Relaxed point defects in LaRhGa3 (I4mm)

Each is one defect in a periodic cell, named by the atoms that it adds and removes. Nearby atoms may have rearranged, and its site needn't be the most stable one. Unless it was free, the lattice is the bulk crystal's, which may come from another functional.

One Ga vacancy (Ga29La10Rh10), relaxed in r2SCAN:
49
Lattice="-8.6723 4.3361 0 -6.5042 -6.5042 -5.2632 -10.8404 -6.5042 5.2632" pbc="T T T"
La -15.163 -2.182 -5.252
Rh -17.303 -4.353 -3.741
Rh -8.603 -4.382 -3.734
Rh -13.04 -4.309 -3.741
Ga -10.83 -8.667 -2.56
Ga -17.298 -6.552 -2.556
Ga -12.978 -6.522 -2.566
Ga -8.636 -6.537 -2.561
Ga -10.825 -4.37 -2.577
Ga -8.62 -2.165 -2.569
Ga -10.793 -0.002 -2.554
Ga -6.463 -4.402 -2.539
Ga -15.173 -4.3 -2.526
Ga -13.04 -2.176 -2.521
Ga -19.487 -6.523 -0.974
Ga -10.814 -6.509 -0.957
Ga -10.814 -2.201 -0.982
Ga -6.46 -2.219 -0.952
Ga -15.135 -10.869 -0.919
Ga -15.135 -6.492 -0.948
Ga -10.833 2.138 -0.917
La -17.308 -8.684 0.031
La -12.995 -8.697 0.044
La -8.637 -0.036 0.035
La -4.339 -0.005 0.025
La -21.632 -8.697 0.083
La -17.33 -4.354 0.068
La -8.632 -4.379 0.052
La -12.985 -4.345 0.069
La -12.963 -0.023 0.094
Rh -15.158 -2.185 1.425
Rh -15.161 -10.877 1.53
Rh -19.468 -6.491 1.478
Rh -15.138 -6.502 1.496
Rh -10.81 -6.508 1.489
Rh -10.814 -2.213 1.472
Rh -6.495 -2.198 1.489
Ga -15.14 -8.672 2.715
Ga -17.309 -6.524 2.71
Ga -12.976 -6.53 2.721
Ga -10.809 -4.357 2.733
Ga -19.504 -4.336 2.718
Ga -15.155 -4.328 2.705
Ga -17.303 -2.183 2.698
Ga -12.996 -2.195 2.682
Ga -8.659 -2.199 2.712
Ga -15.162 -0.038 2.696
Ga -17.318 -4.339 4.332
Ga -13.002 -4.346 4.339
